Relaxed crystal structures

NaScP2S6 (Fdd2), relaxed in r2SCAN:
{"group": "Fdd2", "cell": {"a": 8.261, "b": 11.279, "c": 21.768}, "sites": [["Na", "8a", 0, 0, 0], ["Sc", "8a", 0, 0, 0.3351], ["P", "16b", 0.1095, 0.4421, 0.6731], ["S", "16b", -0.002, 0.2715, 0.8488], ["S", "16b", 0.0254, 0.2359, 0.5025], ["S", "16b", 0.0257, 0.2736, 0.6671]]}

Na2S2O6 (Fdd2), relaxed in r2SCAN:
{"group": "Fdd2", "cell": {"a": 6.842, "b": 10.658, "c": 18.771}, "sites": [["Na", "8a", 0, 0, 0], ["Na", "8a", 0, 0, 0.3349], ["S", "16b", 0.1284, 0.4447, 0.6791], ["O", "16b", 0.0564, 0.3166, 0.6891], ["O", "16b", 0.235, 0.4974, 0.7395], ["O", "16b", 0.2191, 0.4631, 0.6094]]}

NaTiO(PO4) (Cc), relaxed in r2SCAN:
{"group": "Cc", "cell": {"a": 6.614, "b": 8.509, "c": 7.072, "beta": 114.99}, "sites": [["Na", "4a", 0, 0.1707, 0.25], ["Ti", "4a", 0.502, 0.0048, 0.5064], ["P", "4a", 0.0018, 0.1795, 0.7434], ["O", "4a", 0.501, 0.0685, 0.7409], ["O", "4a", 0.1841, 0.0699, 0.8932], ["O", "4a", 0.8189, 0.0707, 0.5908], ["O", "4a", 0.4082, 0.2182, 0.3683], ["O", "4a", 0.5942, 0.2166, 0.1186]]}

NaBe2F5 (Cc), relaxed in r2SCAN:
{"group": "Cc", "cell": {"a": 4.789, "b": 7.368, "c": 11.158, "beta": 95.66}, "sites": [["Na", "4a", 0.25, 0.8474, 0.245], ["Be", "4a", -0.0795, 0.659, 0.0339], ["Be", "4a", -0.0855, 0.9998, 0.9365], ["F", "4a", 0.0033, 0.8651, 0.0431], ["F", "4a", 0.1061, 0.5654, -0.0571], ["F", "4a", 0.6175, 0.6651, -0.0357], ["F", "4a", -0.0475, 0.582, 0.1568], ["F", "4a", -0.0391, 0.9215, 0.817]]}

NaHF(BF4) (Cc), relaxed in r2SCAN:
{"group": "Cc", "cell": {"a": 7.497, "b": 7.44, "c": 8.21, "beta": 124.11}, "sites": [["Na", "4a", 0, 0.4531, 0], ["B", "4a", 0.0174, 0.1354, 0.2986], ["F", "4a", 0.1674, 0.0271, 0.4534], ["F", "4a", 0.8519, 0.0352, 0.1463], ["F", "4a", 0.1224, 0.2373, 0.2337], ["F", "4a", 0.9235, 0.2567, 0.3676], ["F", "4a", 0.063, 0.6395, 0.2702], ["H", "4a", 0.2, 0.6919, 0.3174]]}

NaHF(BF4) (Pc), relaxed in r2SCAN:
{"group": "Pc", "cell": {"a": 5.16, "b": 6.573, "c": 5.746, "beta": 112.81}, "sites": [["Na", "2a", 0.5, 0.215, 0.25], ["B", "2a", -0.0104, 0.1713, 0.7691], ["F", "2a", 0.9676, 0.3069, 0.5673], ["F", "2a", -0.0024, 0.2797, 0.9779], ["F", "2a", 0.7557, 0.0444, 0.6777], ["F", "2a", 0.2405, 0.0612, 0.8338], ["F", "2a", 0.4024, 0.4401, 0.5233], ["H", "2a", 0.2339, 0.3994, 0.5426]]}

Na(BF4)Ne (Pc), relaxed in r2SCAN:
{"group": "Pc", "cell": {"a": 5.155, "b": 7.684, "c": 5.808, "beta": 116.38}, "sites": [["Na", "2a", 0.5, 0.1523, 0.25], ["B", "2a", 0.0001, 0.1772, 0.7494], ["F", "2a", 0.9223, 0.2856, 0.5375], ["F", "2a", 0.0586, 0.2692, 0.9732], ["F", "2a", 0.7685, 0.0599, 0.6933], ["F", "2a", 0.2523, 0.0816, 0.7928], ["Ne", "2a", 0.4944, 0.4493, 0.7134]]}

NaHF(BF4) (Cc), relaxed in r2SCAN:
{"group": "Cc", "cell": {"a": 6.031, "b": 6.835, "c": 9.104, "beta": 94.28}, "sites": [["Na", "4a", 0, 0.9085, 0], ["B", "4a", 0.5095, 0.8982, -0.0018], ["F", "4a", 0.392, 1.073, 0.0081], ["F", "4a", 0.3577, 0.7413, -0.0041], ["F", "4a", 0.6593, 0.8772, 0.1266], ["F", "4a", 0.6326, 0.8942, 0.8772], ["F", "4a", 0.094, 0.0607, 0.2519], ["H", "4a", 0.1285, 0.186, 0.2131]]}

NaHF(BF4) (P-1), relaxed in r2SCAN:
{"group": "P-1", "cell": {"a": 5.216, "b": 5.443, "c": 8.09, "alpha": 107.54, "beta": 108.93, "gamma": 94.66}, "sites": [["Na", "1e", 0.5, 0.5, 0], ["Na", "1h", 0.5, 0.5, 0.5], ["B", "2i", 0.8517, 0.1438, 0.2475], ["F", "2i", 0.1179, 0.182, 0.3749], ["F", "2i", 0.778, 0.9006, 0.1067], ["F", "2i", 0.8264, 0.3467, 0.1769], ["F", "2i", 0.662, 0.1494, 0.3455], ["F", "2i", 0.4177, 0.6944, 0.2733], ["H", "2i", 0.502, 0.8746, 0.3091]]}

NaHF(BF4) (P-1), relaxed in r2SCAN:
{"group": "P-1", "cell": {"a": 4.807, "b": 7.459, "c": 5.65, "alpha": 117.4, "beta": 104.01, "gamma": 93.32}, "sites": [["Na", "2i", 0.6063, 0.2296, 0.3349], ["B", "2i", -0.0067, 0.1661, 0.8634], ["F", "2i", -0.0074, 0.2955, 0.739], ["F", "2i", -0.0458, 0.2763, 0.1252], ["F", "2i", 0.7688, -0.0035, 0.6865], ["F", "2i", 0.2649, 0.1049, 0.8915], ["F", "2i", 0.436, 0.4559, 0.6962], ["H", "2i", 0.2755, 0.3989, 0.7286]]}

NaHF(BF4) (C2), relaxed in r2SCAN:
{"group": "C2", "cell": {"a": 11.75, "b": 4.7, "c": 7.445, "beta": 115.17}, "sites": [["Na", "4c", 0.1594, 0.486, 0.2344], ["B", "4c", 0.4135, 0.7299, 0.1641], ["F", "4c", 0.3432, 0.7292, 0.2815], ["F", "4c", 0.5286, 0.6022, 0.2688], ["F", "4c", 0.3425, 0.5972, -0.0153], ["F", "4c", 0.4341, 0.0146, 0.1259], ["F", "4c", 0.3102, 0.1522, 0.4526], ["H", "4c", 0.3269, 0.0017, 0.3807]]}
